Relaxed surfaces of Ti3GaN (Pm-3m)

Miller indices refer to the conventional cell with roughly a = 4.1 Å. A slab's termination, or an adsorbate's site, needn't be the most stable one. Unless it was free, the lattice is the bulk crystal's, which may come from another functional.

A (100) slab (4 Ga, 4 N and 12 Ti atoms), relaxed in r2SCAN with the first 10 atoms held:
20
Lattice="4.0919 0 0 0 4.0919 0 0 0 29.0217" pbc="T T F"
Ga 0 0 11.442
Ti 2.046 2.046 11.442
Ti 2.046 0 13.488
Ti 0 2.046 13.488
N 2.046 2.046 13.488
Ga 0 0 15.534
Ti 2.046 2.046 15.534
Ti 2.046 0 17.58
Ti 0 2.046 17.58
N 2.046 2.046 17.58
Ti 2.046 2.046 7.393
Ga 0 0 7.47
N 2.046 2.046 9.374
Ti 2.046 0 9.472
Ti 0 2.046 9.472
Ga 0 0 19.644
Ti 2.046 2.046 19.62
Ti 2.046 0 21.483
Ti 0 2.046 21.483
N 2.046 2.046 21.817

A (110) slab (5 Ga, 5 N and 15 Ti atoms), relaxed in r2SCAN with the first 13 atoms held:
25
Lattice="4.0919 0 0 0 5.7869 0 0 0 29.1671" pbc="T T F"
Ga 0 0 11.69
Ti 0 2.893 11.69
N 2.046 2.893 11.69
Ti 2.046 1.447 13.137
Ti 2.046 4.34 13.137
Ti 0 0 14.584
N 2.046 0 14.584
Ga 0 2.893 14.584
Ti 2.046 1.447 16.03
Ti 2.046 4.34 16.03
Ga 0 0 17.477
Ti 0 2.893 17.477
N 2.046 2.893 17.477
Ti 2.046 1.534 7.748
N 2.046 5.68 8.684
Ga 0 2.689 8.915
Ti 0 5.59 8.877
Ti 2.046 4.155 10.052
Ti 2.046 1.274 10.37
Ti 2.046 1.274 18.797
Ti 2.046 4.155 19.116
Ga 0 2.689 20.252
Ti 0 5.59 20.29
N 2.046 5.68 20.483
Ti 2.046 1.534 21.419
